Relaxed surfaces of HfMgN2 (I41/amd)

Miller indices refer to the conventional cell with roughly a = 4.4 Å, c = 9.3 Å. A slab's termination, or an adsorbate's site, needn't be the most stable one. Unless it was free, the lattice is the bulk crystal's, which may come from another functional.

A (100) slab (8 Hf, 8 Mg and 16 N atoms), relaxed in r2SCAN:
32
Lattice="4.4184 0 0 0 9.1421 0 0 0 21.6276" pbc="T T F"
N 2.209 0.092 7.465
N 0 2.194 7.465
Mg 0 4.593 7.508
Mg 2.209 6.834 7.508
Hf 2.209 2.313 7.584
N 2.209 4.473 7.56
N 0 6.955 7.56
Hf 0 9.114 7.584
Mg 0 2.305 9.702
N 2.209 2.376 9.657
Hf 2.209 4.596 9.68
Hf 0 6.831 9.68
N 0 9.052 9.657
Mg 2.209 9.123 9.702
N 0 4.665 9.755
N 2.209 6.762 9.755
Hf 0 0.025 11.947
N 2.209 0.094 11.872
N 0 2.191 11.872
Hf 2.209 2.26 11.947
Mg 0 4.552 11.925
Mg 2.209 6.876 11.925
N 2.209 4.481 11.97
N 0 6.947 11.97
Hf 2.209 4.543 14.043
Hf 0 6.884 14.043
Mg 2.209 0.022 14.12
Mg 0 2.263 14.12
N 2.209 2.384 14.068
N 0 9.044 14.068
N 0 4.663 14.162
N 2.209 6.765 14.162

A (100) slab with H added as an adsorbate (1 H, 16 Hf, 16 Mg and 32 N atoms), relaxed in r2SCAN with the first 32 atoms held:
65
Lattice="8.8368 0 0 0 9.1421 0 0 0 21.6276" pbc="T T F"
N 2.209 0.092 6.215
N 6.628 0.092 6.215
N 0 2.194 6.215
N 4.418 2.194 6.215
Hf 2.209 2.313 6.334
Hf 6.628 2.313 6.334
N 2.209 4.473 6.31
N 6.628 4.473 6.31
Mg 0 4.593 6.258
Mg 4.418 4.593 6.258
Mg 2.209 6.834 6.258
Mg 6.628 6.834 6.258
N 0 6.955 6.31
N 4.418 6.955 6.31
Hf 0 9.114 6.334
Hf 4.418 9.114 6.334
N 2.209 2.376 8.407
N 6.628 2.376 8.407
Hf 2.209 4.596 8.43
Hf 6.628 4.596 8.43
Hf 0 6.831 8.43
Hf 4.418 6.831 8.43
N 0 9.052 8.407
N 4.418 9.052 8.407
Mg 0 2.305 8.452
Mg 4.418 2.305 8.452
N 0 4.665 8.505
N 4.418 4.665 8.505
N 2.209 6.762 8.505
N 6.628 6.762 8.505
Mg 2.209 9.123 8.452
Mg 6.628 9.123 8.452
Hf 0 0.033 10.617
N 2.194 0.07 10.625
N 6.643 0.07 10.625
N 0 2.197 10.615
N 4.419 2.194 10.611
Hf 4.419 0.023 10.663
Hf 2.218 2.256 10.677
Hf 6.619 2.256 10.678
Mg 0 4.53 10.654
N 2.216 4.483 10.727
N 6.621 4.483 10.727
Mg 4.419 4.555 10.657
Mg 2.212 6.877 10.671
N 4.419 6.94 10.732
Mg 6.625 6.877 10.672
N 0 6.958 10.749
Mg 2.261 0.031 12.828
Mg 6.576 0.031 12.828
Mg 0 2.391 12.812
N 2.205 2.376 12.822
N 6.632 2.376 12.822
Hf 2.251 4.534 12.784
Hf 6.587 4.534 12.784
Hf 0 6.766 12.777
Hf 4.419 6.895 12.79
N 4.419 9.05 12.814
Mg 4.419 2.24 12.859
N 0 4.646 12.908
N 4.419 4.656 12.919
N 2.201 6.767 12.931
N 6.635 6.767 12.93
N 0 9.09 12.943
H 0 0.166 13.946
